Relaxed structures from a DFT study of a Si dangling bond (backed by two Si and one O) near the interface of SiO2 on Si(001) (model 3)

They can include metastable forms and reference structures, such as a clean host or a free molecule. Learned potentials proposed many of the starting structures, and made any amorphous part.

A reaction's end (H6O69Si133), relaxed in r2SCAN:
208
Lattice="10.8886 0 0 0 10.8886 0 0.5359 0.1607 30.0152" pbc="T T T"
O 2.85 8.079 0.087
Si 1.395 1.457 0.315
O 8.338 2.684 0.252
Si 4.394 4.135 0.629
Si 1.656 7.055 0.589
Si 3.902 9.253 0.582
Si 9.146 9.094 0.737
Si 7.276 1.541 0.775
Si 9.473 3.742 0.835
Si 7.456 7.376 0.782
Si 2.527 10.798 1.746
Si 2.821 5.402 1.867
Si 5.572 8.221 1.95
Si 5.745 2.836 2.033
Si 8.36 5.512 1.96
Si 0.103 8.193 1.954
Si 0.16 2.552 2.069
Si 8.337 10.842 2.103
H 3.837 0.555 2.439
Si 1.472 4.068 3.296
Si 4.233 6.76 3.265
Si 7.036 4.192 3.421
Si 9.732 6.787 3.377
Si 1.452 9.524 3.381
Si 6.864 9.571 3.402
Si 9.695 1.297 3.47
Si 4.446 1.576 3.522
Si 8.341 2.73 4.746
Si 2.825 2.765 4.721
Si 0.185 5.429 4.734
Si 5.575 5.473 4.727
Si 2.876 8.137 4.651
Si 8.294 8.165 4.69
Si 5.612 0.025 4.832
Si 0.146 10.849 4.809
Si 1.51 1.355 6.104
Si 6.979 1.412 6.147
Si 4.231 4.101 6.091
Si 9.703 4.077 6.102
Si 1.538 6.806 6.078
Si 6.946 6.826 6.089
Si 4.185 9.517 6.077
Si 9.644 9.496 6.114
Si 8.314 5.44 7.432
Si 0.145 8.143 7.439
Si 5.577 8.187 7.447
Si 0.157 2.715 7.472
Si 5.582 2.749 7.468
Si 2.878 5.455 7.466
Si 2.855 10.883 7.458
Si 8.32 10.894 7.48
Si 4.216 1.374 8.796
Si 9.678 1.362 8.849
Si 1.522 4.075 8.819
Si 6.96 4.1 8.822
Si 4.236 6.822 8.834
Si 9.681 6.785 8.799
Si 1.483 9.521 8.811
Si 6.925 9.55 8.822
Si 8.299 8.149 10.128
Si 2.885 2.724 10.183
Si 8.302 2.733 10.201
Si 11.037 5.422 10.162
Si 5.61 5.457 10.186
Si 2.852 8.183 10.184
Si 5.558 10.931 10.167
Si 11.035 10.875 10.196
Si 1.531 1.353 11.535
Si 4.257 4.088 11.547
Si 1.51 6.769 11.524
Si 6.974 6.815 11.546
Si 9.633 9.492 11.502
Si 4.2 9.587 11.533
Si 6.889 1.398 11.555
Si 9.688 4.088 11.556
Si 10.966 8.082 12.837
Si 5.588 8.221 12.826
Si 8.223 10.841 12.817
Si 11.067 2.707 12.875
Si 2.916 5.448 12.901
Si 8.332 5.451 12.932
Si 5.575 2.774 12.995
Si 2.862 10.922 12.963
Si 9.603 1.31 14.079
Si 1.436 9.43 14.134
Si 1.571 4.054 14.241
Si 4.287 6.889 14.213
Si 9.673 6.789 14.344
Si 6.897 9.524 14.265
Si 4.215 1.411 14.39
Si 6.979 4.157 14.357
Si 10.892 10.748 15.393
Si 8.387 2.673 15.547
Si 2.816 8.17 15.527
Si 11.11 5.388 15.606
Si 5.772 5.759 15.66
Si 8.273 8.194 15.653
Si 5.591 10.902 15.685
Si 3.058 2.972 15.768
O 1.08 0.886 16.088
Si 10.122 3.64 16.799
Si 7.274 1.146 16.941
Si 4.226 4.629 16.877
Si 1.796 6.561 16.908
Si 4.002 9.632 16.886
Si 9.415 9.757 16.92
Si 0.835 1.998 17.243
O 2.351 2.598 17.26
Si 6.918 7.131 17.262
O 3.022 5.608 17.439
O 8.357 10.905 17.45
H 3.095 10.564 17.613
O 6.756 1.99 18.239
O 5.021 4.004 18.152
H 9.724 4.016 18.168
O 1.078 7.204 18.221
O 10 8.993 18.25
Si 5.372 8.534 18.377
O 11.203 1.186 18.542
Si 6.316 3.402 18.896
O 7.561 4.45 18.912
O 9.558 6.434 18.962
Si 10.619 7.671 18.97
Si 7.981 6.019 19.137
O 5.977 9.819 19.229
O 4.755 7.513 19.516
Si 10.909 1.216 20.129
O 5.845 3.121 20.399
O 9.316 1.154 20.475
O 11.036 8.111 20.469
O 4.652 0.79 20.746
O 0.651 2.59 20.667
O 7.7 6.318 20.723
Si 5.633 10.398 20.711
O 0.69 10.76 20.754
O 3.243 2.959 20.986
Si 4.538 7.664 21.122
Si 4.702 2.338 21.227
O 1.573 4.955 21.387
Si 10.923 9.426 21.407
O 7.021 10.876 21.358
O 3.012 7.259 21.463
O 4.892 9.2 21.522
Si 8.579 0.241 21.609
Si 1.771 3.336 21.553
O 9.34 9.701 21.647
O 5.492 6.68 21.967
Si 6.985 6.107 22.17
Si 2.311 6.066 22.303
O 6.951 4.55 22.636
O 5.177 2.515 22.767
O 0.771 9.164 22.81
O 8.722 0.976 23.03
O 1.524 2.812 23.058
O 3.46 5.249 23.099
O 1.322 6.681 23.414
O 7.684 6.963 23.354
Si 6.171 3.494 23.6
H 1.962 3.237 23.804
Si 0.645 8.04 23.963
O 9.998 7.718 24.25
O 7.178 2.556 24.443
Si 8.071 1.206 24.483
Si 3.89 5.119 24.642
O 5.305 4.352 24.666
Si 8.555 7.205 24.696
O 7.175 10.793 24.902
O 2.704 4.214 25.289
O 4.022 6.574 25.321
O 1.336 8.568 25.305
O 9.31 1.441 25.488
O 8.679 5.796 25.502
O 7.939 8.358 25.662
O 5.423 8.829 25.722
H 2.787 10.576 25.834
Si 6.871 9.554 25.913
O 0.743 2.676 26.17
Si 4.526 7.657 26.419
Si 2.117 9.419 26.436
Si 10.132 2.224 26.629
Si 2.024 3.559 26.605
O 9.329 3.598 26.971
Si 8.952 5.179 26.976
O 3.236 8.398 27.062
O 3.135 2.62 27.295
O 5.3 4.137 27.434
O 6.929 10.189 27.411
O 5.39 6.824 27.52
O 1.067 9.946 27.55
O 1.632 4.777 27.581
O 10.183 6.024 27.643
O 10.284 1.154 27.84
O 5.362 1.435 27.774
O 7.602 5.369 27.84
Si 4.555 2.812 28.029
Si 6.016 5.443 28.098
Si 6.147 0.211 28.497
Si 0.558 5.513 28.531
Si 10.979 10.755 28.559
O 9.885 9.707 29.166
O 1.343 6.703 29.292
O 5.107 10.139 29.289
H 7.701 7.304 29.364
O 7.199 0.895 29.512
O 4.406 3.13 29.614
O 10.856 4.444 29.571
O 5.754 5.379 29.708
O 0.866 0.369 29.873

A reaction's end (H6O69Si133), relaxed in r2SCAN:
208
Lattice="10.8886 0 0 0 10.8886 0 0.5359 0.1607 30.0152" pbc="T T T"
O 2.795 8.218 0.17
O 8.304 2.702 0.267
Si 1.431 1.393 0.374
Si 4.365 4.123 0.613
Si 1.647 7.118 0.608
Si 9.124 9.127 0.721
Si 3.879 9.379 0.654
Si 7.218 1.557 0.803
Si 9.196 3.961 0.762
Si 7.378 7.469 0.751
Si 2.734 0.124 1.949
H 10.083 3.417 1.899
Si 2.821 5.428 1.853
Si 5.626 2.771 2.046
Si 8.178 5.626 1.996
Si 0.068 8.221 1.956
Si 5.531 8.27 1.962
Si 8.311 10.855 2.103
Si 0.423 2.317 2.264
Si 4.21 1.363 3.327
Si 4.221 6.772 3.269
Si 1.457 9.573 3.331
Si 1.551 4.072 3.35
Si 6.936 4.157 3.4
Si 9.711 6.788 3.361
Si 6.855 9.571 3.421
Si 9.667 1.257 3.513
Si 2.842 8.15 4.628
Si 2.898 2.729 4.73
Si 8.307 2.746 4.726
Si 0.16 5.412 4.714
Si 5.544 5.472 4.739
Si 8.285 8.159 4.696
Si 5.537 0.04 4.764
Si 0.152 10.82 4.829
Si 1.507 1.367 6.095
Si 6.928 1.398 6.094
Si 4.223 4.095 6.111
Si 9.679 4.073 6.092
Si 1.514 6.803 6.054
Si 6.93 6.82 6.088
Si 4.171 9.513 6.056
Si 9.63 9.483 6.125
Si 8.3 5.437 7.43
Si 0.134 8.131 7.44
Si 5.553 8.184 7.436
Si 2.843 10.879 7.444
Si 8.284 10.898 7.45
Si 0.137 2.71 7.461
Si 5.584 2.744 7.465
Si 2.852 5.454 7.455
Si 4.207 1.368 8.785
Si 9.653 1.355 8.83
Si 1.501 4.074 8.81
Si 6.954 4.091 8.822
Si 4.216 6.816 8.824
Si 9.668 6.776 8.799
Si 1.475 9.516 8.801
Si 6.906 9.547 8.807
Si 8.284 8.148 10.117
Si 2.871 2.72 10.168
Si 8.294 2.724 10.199
Si 5.593 5.45 10.174
Si 11.023 5.415 10.163
Si 2.839 8.179 10.179
Si 5.545 10.925 10.16
Si 11.016 10.868 10.177
Si 1.516 1.346 11.518
Si 4.243 4.082 11.537
Si 1.498 6.766 11.52
Si 6.959 6.809 11.533
Si 9.62 9.488 11.492
Si 4.188 9.582 11.528
Si 6.878 1.39 11.55
Si 9.676 4.079 11.555
Si 10.954 8.081 12.833
Si 5.577 8.215 12.818
Si 8.215 10.834 12.815
Si 11.058 2.698 12.867
Si 2.905 5.444 12.893
Si 8.317 5.446 12.923
Si 5.56 2.766 12.987
Si 2.846 10.917 12.952
Si 9.598 1.302 14.079
Si 1.424 9.428 14.132
Si 1.56 4.048 14.23
Si 4.276 6.885 14.207
Si 6.965 4.15 14.347
Si 9.659 6.783 14.334
Si 6.885 9.516 14.26
Si 4.2 1.403 14.383
Si 10.88 10.738 15.4
Si 8.374 2.666 15.539
Si 2.809 8.168 15.524
Si 11.097 5.381 15.594
Si 8.256 8.18 15.649
Si 5.76 5.749 15.651
Si 5.579 10.895 15.679
Si 3.044 2.967 15.757
O 1.06 0.86 16.129
Si 10.107 3.636 16.79
Si 7.262 1.139 16.932
Si 4.213 4.622 16.866
Si 1.785 6.554 16.894
Si 3.998 9.625 16.89
Si 9.396 9.741 16.915
Si 0.823 2.002 17.253
O 2.338 2.601 17.251
Si 6.905 7.113 17.257
O 3.008 5.6 17.429
O 8.344 10.897 17.445
H 3.09 10.553 17.621
O 5.006 3.995 18.142
O 6.742 1.98 18.233
H 9.709 4.012 18.159
O 1.064 7.195 18.207
O 9.982 8.982 18.249
Si 5.366 8.512 18.376
O 11.212 1.237 18.587
Si 6.298 3.391 18.888
O 7.546 4.437 18.912
O 9.546 6.416 18.946
Si 10.604 7.654 18.958
Si 7.969 6.004 19.137
O 5.993 9.775 19.246
O 4.737 7.485 19.504
Si 10.888 1.191 20.163
O 5.825 3.113 20.391
O 9.289 1.1 20.481
O 11.02 8.076 20.462
O 4.669 0.761 20.734
O 7.709 6.301 20.729
Si 5.626 10.354 20.722
O 0.673 10.72 20.749
O 0.601 2.536 20.803
O 3.236 2.897 20.999
Si 4.513 7.627 21.109
Si 4.711 2.304 21.229
O 2.993 7.182 21.439
Si 10.917 9.385 21.406
O 7.009 10.809 21.407
O 1.543 4.865 21.489
O 4.84 9.17 21.512
Si 8.568 0.19 21.627
Si 1.791 3.253 21.625
O 9.338 9.656 21.673
O 5.496 6.676 21.957
Si 6.983 6.098 22.173
Si 2.319 6.01 22.333
O 6.944 4.542 22.643
O 5.214 2.469 22.759
O 0.786 9.125 22.8
O 8.745 0.948 23.039
O 1.822 2.704 23.146
O 3.506 5.236 23.103
O 1.342 6.65 23.442
O 7.683 6.947 23.367
Si 6.176 3.469 23.6
H 1.068 2.757 23.735
Si 0.659 8.014 23.965
O 10.007 7.699 24.247
O 7.213 2.554 24.437
Si 8.098 1.203 24.491
Si 3.925 5.131 24.648
O 5.3 4.291 24.681
Si 8.562 7.2 24.702
O 7.214 10.799 24.937
O 4.153 6.613 25.249
O 1.343 8.557 25.303
O 2.715 4.394 25.405
O 9.35 1.455 25.484
O 8.699 5.794 25.52
O 7.956 8.354 25.676
O 5.446 8.866 25.753
H 2.823 10.541 25.84
Si 6.902 9.561 25.945
O 0.761 2.715 26.069
Si 4.573 7.656 26.408
Si 2.145 9.385 26.435
Si 10.182 2.236 26.619
Si 2.038 3.577 26.598
O 9.378 3.602 26.996
Si 8.977 5.179 26.991
O 3.252 8.347 27.049
O 3.143 2.594 27.241
O 5.32 4.133 27.419
O 6.949 10.189 27.446
O 5.427 6.816 27.514
O 1.095 9.915 27.549
O 1.591 4.662 27.701
O 10.202 6.023 27.674
O 10.395 1.183 27.831
O 5.378 1.446 27.769
O 7.629 5.344 27.863
Si 4.551 2.815 27.998
Si 6.035 5.429 28.1
Si 6.147 0.223 28.512
Si 0.57 5.528 28.579
Si 11.033 10.751 28.557
O 9.894 9.752 29.156
O 1.39 6.728 29.28
H 7.646 7.327 29.343
O 5.09 10.184 29.314
O 7.212 0.91 29.511
O 4.332 3.16 29.569
O 10.836 4.53 29.692
O 5.766 5.352 29.705
O 0.948 0.322 29.872

A reaction's end (H6O69Si133), relaxed in r2SCAN:
208
Lattice="10.8886 0 0 0 10.8886 0 0.5359 0.1607 30.0152" pbc="T T T"
O 2.818 8.146 0.122
O 8.311 2.689 0.29
Si 1.399 1.447 0.404
Si 4.1 9.076 0.479
Si 4.365 4.112 0.615
Si 1.637 7.072 0.608
Si 9.148 9.111 0.73
Si 7.232 1.553 0.801
Si 7.514 7.334 0.765
Si 9.447 3.739 0.885
H 3.536 10.221 1.371
Si 2.8 5.399 1.86
Si 8.337 5.489 2.007
Si 5.643 8.12 1.963
Si 0.088 8.219 1.962
Si 0.152 2.56 2.118
Si 5.642 2.783 2.051
Si 8.306 10.841 2.104
Si 2.481 0.39 2.179
Si 1.458 4.091 3.332
Si 4.2 6.748 3.272
Si 4.196 1.456 3.386
Si 6.951 4.167 3.412
Si 9.704 6.81 3.388
Si 1.421 9.562 3.38
Si 6.827 9.583 3.404
Si 9.657 1.293 3.486
Si 2.849 8.159 4.641
Si 8.285 2.738 4.739
Si 2.829 2.795 4.746
Si 0.147 5.449 4.744
Si 5.537 5.472 4.744
Si 8.258 8.181 4.697
Si 5.505 0.051 4.762
Si 0.108 10.858 4.835
Si 1.482 1.385 6.103
Si 6.905 1.4 6.103
Si 4.193 4.124 6.123
Si 9.66 4.082 6.094
Si 1.51 6.824 6.075
Si 6.914 6.832 6.091
Si 4.16 9.527 6.071
Si 9.601 9.506 6.13
Si 8.283 5.446 7.433
Si 5.544 8.196 7.446
Si 11.003 8.154 7.443
Si 2.822 10.895 7.448
Si 11.006 2.727 7.472
Si 5.554 2.753 7.463
Si 2.842 5.481 7.479
Si 8.261 10.911 7.465
Si 4.186 1.38 8.792
Si 9.632 1.371 8.839
Si 1.485 4.089 8.819
Si 6.93 4.102 8.82
Si 4.205 6.839 8.842
Si 9.652 6.789 8.799
Si 1.454 9.534 8.808
Si 6.891 9.558 8.82
Si 8.271 8.158 10.124
Si 2.854 2.733 10.176
Si 8.272 2.741 10.203
Si 11.006 5.431 10.168
Si 5.579 5.463 10.183
Si 2.821 8.2 10.188
Si 5.527 10.938 10.167
Si 10.998 10.885 10.185
Si 1.499 1.36 11.526
Si 4.228 4.094 11.544
Si 1.482 6.78 11.524
Si 6.947 6.82 11.54
Si 9.606 9.5 11.499
Si 4.171 9.597 11.537
Si 6.861 1.403 11.555
Si 9.658 4.093 11.558
Si 10.941 8.092 12.838
Si 5.563 8.227 12.822
Si 8.199 10.848 12.818
Si 11.041 2.712 12.872
Si 2.889 5.457 12.897
Si 8.305 5.458 12.931
Si 5.547 2.779 12.992
Si 2.83 10.932 12.96
Si 9.584 1.314 14.083
Si 1.411 9.439 14.137
Si 1.545 4.061 14.235
Si 4.263 6.896 14.21
Si 9.648 6.794 14.341
Si 6.872 9.527 14.263
Si 4.188 1.416 14.387
Si 6.954 4.16 14.353
Si 10.868 10.751 15.403
Si 8.363 2.678 15.545
Si 2.797 8.18 15.527
Si 11.085 5.391 15.603
Si 5.748 5.761 15.654
Si 8.247 8.196 15.651
Si 5.566 10.906 15.682
Si 3.035 2.982 15.759
O 1.054 0.877 16.118
Si 10.099 3.642 16.799
Si 7.25 1.149 16.935
Si 4.202 4.635 16.87
Si 1.775 6.566 16.897
Si 3.987 9.636 16.893
Si 9.387 9.755 16.921
Si 0.819 2.009 17.253
O 2.331 2.612 17.253
Si 6.897 7.125 17.255
O 2.997 5.612 17.433
O 8.332 10.909 17.449
H 3.082 10.565 17.627
O 4.992 4.006 18.147
O 6.725 1.988 18.235
H 9.701 4.017 18.168
O 1.057 7.213 18.209
O 9.971 8.994 18.256
Si 5.357 8.522 18.376
O 0.333 1.226 18.583
Si 6.285 3.4 18.89
O 7.534 4.445 18.908
O 9.54 6.423 18.935
Si 10.595 7.664 18.959
Si 7.964 6.011 19.128
O 5.985 9.781 19.25
O 4.726 7.49 19.499
Si 10.893 1.184 20.157
O 5.816 3.118 20.393
O 9.292 1.086 20.459
O 11.009 8.078 20.466
O 7.709 6.31 20.72
Si 5.628 10.351 20.731
O 4.673 0.76 20.753
O 0.598 2.533 20.797
O 0.679 10.718 20.754
O 3.23 2.89 21.008
Si 4.509 7.623 21.105
Si 4.709 2.305 21.239
O 2.991 7.175 21.438
Si 10.922 9.384 21.416
O 7.015 10.8 21.409
O 1.539 4.86 21.498
O 4.844 9.162 21.517
Si 8.574 0.194 21.621
Si 1.784 3.247 21.629
O 9.347 9.663 21.696
O 5.492 6.661 21.942
Si 6.982 6.094 22.16
Si 2.326 6.001 22.337
O 6.958 4.537 22.627
O 5.216 2.478 22.767
O 0.801 9.113 22.802
O 8.755 0.984 23.014
O 1.807 2.694 23.148
O 3.516 5.222 23.097
O 7.67 6.948 23.357
O 1.369 6.644 23.46
Si 6.19 3.477 23.597
H 1.053 2.749 23.738
Si 0.662 8.001 23.966
O 10.009 7.665 24.211
O 7.221 2.558 24.439
Si 8.109 1.209 24.471
Si 3.939 5.131 24.643
O 5.329 4.316 24.677
Si 8.565 7.185 24.683
O 7.224 10.791 24.88
O 4.153 6.622 25.235
O 1.308 8.552 25.321
O 2.745 4.372 25.401
O 9.356 1.443 25.474
O 8.685 5.784 25.506
O 7.978 8.355 25.651
O 5.468 8.869 25.764
H 2.802 10.54 25.806
Si 6.929 9.565 25.907
O 0.757 2.726 26.07
Si 4.576 7.661 26.396
Si 2.135 9.391 26.427
Si 10.177 2.237 26.612
Si 2.037 3.585 26.598
O 9.357 3.594 26.976
Si 8.961 5.172 26.982
O 3.258 8.362 27.032
O 3.121 2.59 27.266
O 5.306 4.113 27.42
O 7.022 10.232 27.391
O 5.404 6.809 27.514
O 1.113 9.931 27.562
O 1.597 4.7 27.671
O 10.187 6.022 27.65
O 10.392 1.183 27.825
O 5.347 1.412 27.768
O 7.605 5.34 27.84
Si 4.539 2.796 28.005
Si 6.017 5.417 28.091
Si 6.187 0.215 28.467
Si 0.543 5.513 28.57
Si 11.041 10.766 28.563
O 9.913 9.756 29.169
O 5.166 10.065 29.211
O 1.351 6.718 29.292
H 7.708 7.268 29.357
O 7.189 0.907 29.516
O 4.351 3.131 29.581
O 10.81 4.496 29.638
O 5.736 5.356 29.697
O 0.956 0.356 29.871

A reaction's end (H6O69Si133), relaxed in r2SCAN:
208
Lattice="10.8886 0 0 0 10.8886 0 0.5359 0.1607 30.0152" pbc="T T T"
O 2.859 8.021 0.077
O 8.32 2.675 0.257
Si 4.292 4.085 0.642
Si 1.64 7.042 0.619
Si 3.912 9.192 0.568
Si 7.253 1.539 0.798
Si 9.43 3.751 0.838
Si 7.545 7.457 0.752
Si 9.294 9.208 0.793
Si 0.734 0.756 0.918
Si 2.547 10.69 1.793
Si 2.815 5.41 1.908
Si 5.614 8.221 1.943
Si 5.712 2.83 2.035
Si 8.36 5.542 1.962
Si 0.14 8.188 2.035
Si 0.098 2.62 2.145
Si 8.35 10.873 2.144
H 3.883 0.535 2.537
Si 1.504 4.071 3.343
Si 4.256 6.775 3.278
Si 7.02 4.208 3.398
Si 9.752 6.756 3.403
Si 6.881 9.569 3.425
Si 9.663 1.324 3.538
Si 1.467 9.5 3.46
Si 4.496 1.542 3.562
Si 2.861 2.739 4.742
Si 5.582 5.476 4.737
Si 2.913 8.136 4.708
Si 8.314 8.152 4.703
Si 8.315 2.768 4.789
Si 0.198 5.416 4.776
Si 0.147 10.861 4.836
Si 5.657 10.908 4.885
Si 1.523 1.355 6.128
Si 4.242 4.098 6.107
Si 9.707 4.083 6.141
Si 1.557 6.799 6.11
Si 6.957 6.823 6.104
Si 4.217 9.521 6.12
Si 9.653 9.493 6.133
Si 6.999 1.412 6.194
Si 0.166 2.71 7.496
Si 5.59 2.749 7.493
Si 2.893 5.448 7.491
Si 8.321 5.447 7.46
Si 0.159 8.144 7.457
Si 5.598 8.181 7.476
Si 2.865 10.881 7.482
Si 8.345 10.893 7.511
Si 4.222 1.375 8.818
Si 1.531 4.072 8.839
Si 6.97 4.098 8.844
Si 9.691 6.79 8.819
Si 1.495 9.518 8.831
Si 6.941 9.55 8.844
Si 9.698 1.357 8.878
Si 4.251 6.816 8.856
Si 8.312 8.151 10.149
Si 2.891 2.721 10.203
Si 8.312 2.728 10.218
Si 11.044 5.42 10.177
Si 5.62 5.452 10.208
Si 2.862 8.178 10.201
Si 5.566 10.928 10.182
Si 11.051 10.869 10.219
Si 1.517 6.766 11.538
Si 9.642 9.492 11.521
Si 4.207 9.585 11.546
Si 1.541 1.349 11.554
Si 6.896 1.395 11.568
Si 4.263 4.085 11.563
Si 9.695 4.086 11.57
Si 6.984 6.813 11.561
Si 10.97 8.076 12.848
Si 5.594 8.219 12.836
Si 8.228 10.838 12.831
Si 11.071 2.702 12.886
Si 2.919 5.444 12.911
Si 8.339 5.447 12.945
Si 5.581 2.768 13.005
Si 2.869 10.917 12.977
Si 9.607 1.308 14.092
Si 1.435 9.427 14.14
Si 1.572 4.051 14.249
Si 4.288 6.888 14.218
Si 6.899 9.521 14.275
Si 4.22 1.408 14.399
Si 6.983 4.151 14.364
Si 9.676 6.785 14.354
Si 10.893 10.743 15.402
Si 2.809 8.163 15.527
Si 8.387 2.668 15.557
Si 11.108 5.381 15.615
Si 5.773 5.753 15.657
Si 8.272 8.188 15.66
Si 5.592 10.898 15.693
Si 3.06 2.97 15.77
O 1.083 0.88 16.097
Si 10.12 3.635 16.809
Si 7.274 1.14 16.947
Si 4.224 4.629 16.872
Si 1.794 6.555 16.91
Si 3.992 9.628 16.876
Si 9.413 9.749 16.925
Si 0.84 1.998 17.245
O 2.354 2.598 17.262
Si 6.914 7.118 17.259
O 3.02 5.604 17.44
O 8.357 10.898 17.457
H 3.093 10.553 17.62
O 5.021 4.001 18.143
O 6.756 1.984 18.245
H 9.721 4.006 18.179
O 1.072 7.194 18.223
O 9.995 8.984 18.257
Si 5.348 8.505 18.352
O 0.335 1.189 18.552
Si 6.306 3.394 18.898
O 7.551 4.443 18.936
O 9.547 6.417 18.951
Si 10.608 7.653 18.966
Si 7.969 6.015 19.142
O 5.946 9.784 19.214
O 4.713 7.477 19.474
Si 10.867 1.174 20.122
O 9.263 1.068 20.402
O 5.811 3.107 20.39
O 11.012 8.077 20.472
O 4.639 0.768 20.732
O 0.556 2.539 20.743
O 7.693 6.339 20.725
Si 5.581 10.351 20.693
O 0.659 10.725 20.747
O 3.196 2.894 20.934
Si 4.472 7.625 21.076
Si 4.67 2.316 21.209
O 1.516 4.86 21.429
O 2.953 7.178 21.397
Si 10.901 9.392 21.407
O 6.979 10.775 21.356
O 4.787 9.17 21.477
Si 8.533 0.185 21.564
Si 1.752 3.249 21.565
O 9.321 9.664 21.666
O 5.457 6.681 21.929
Si 6.948 6.123 22.159
Si 2.28 6.002 22.287
O 6.914 4.561 22.608
O 5.129 2.524 22.746
O 0.767 9.132 22.801
O 8.663 0.998 22.942
O 1.78 2.697 23.084
O 3.466 5.246 23.076
O 1.279 6.625 23.379
O 7.616 6.977 23.367
Si 6.123 3.51 23.57
H 1.021 2.745 23.668
Si 0.619 7.986 23.93
O 9.963 7.687 24.197
Si 8.042 1.237 24.405
O 7.135 2.568 24.398
Si 3.887 5.152 24.623
O 5.292 4.363 24.661
Si 8.518 7.229 24.689
O 7.185 10.823 24.885
O 4.075 6.636 25.237
O 9.332 1.545 25.316
O 1.315 8.476 25.28
O 2.715 4.343 25.361
O 8.629 5.841 25.529
H 2.815 10.496 25.62
O 7.96 8.412 25.656
O 5.446 8.852 25.747
Si 6.882 9.597 25.913
O 0.695 2.766 26.053
Si 2.133 9.402 26.32
Si 4.533 7.667 26.395
Si 10.09 2.29 26.519
Si 1.982 3.612 26.576
O 9.277 3.63 26.931
Si 8.884 5.204 26.995
O 3.233 8.412 27.018
O 3.021 2.606 27.293
O 1.083 10.022 27.38
O 6.928 10.257 27.401
O 5.208 4.097 27.465
O 5.332 6.794 27.517
O 1.553 4.788 27.591
O 10.185 1.16 27.667
O 10.099 6.031 27.715
O 7.522 5.338 27.848
O 5.261 1.428 27.854
Si 4.424 2.796 28.062
Si 5.935 5.406 28.108
Si 11.127 10.947 28.396
Si 6.114 0.216 28.517
Si 11.391 5.515 28.561
O 1.27 0.951 29.279
O 1.288 6.695 29.342
O 10.21 9.95 29.3
O 5.106 10.087 29.278
H 7.736 7.323 29.355
O 7.165 0.887 29.541
O 4.161 3.127 29.639
O 10.853 4.402 29.587
O 5.671 5.315 29.714
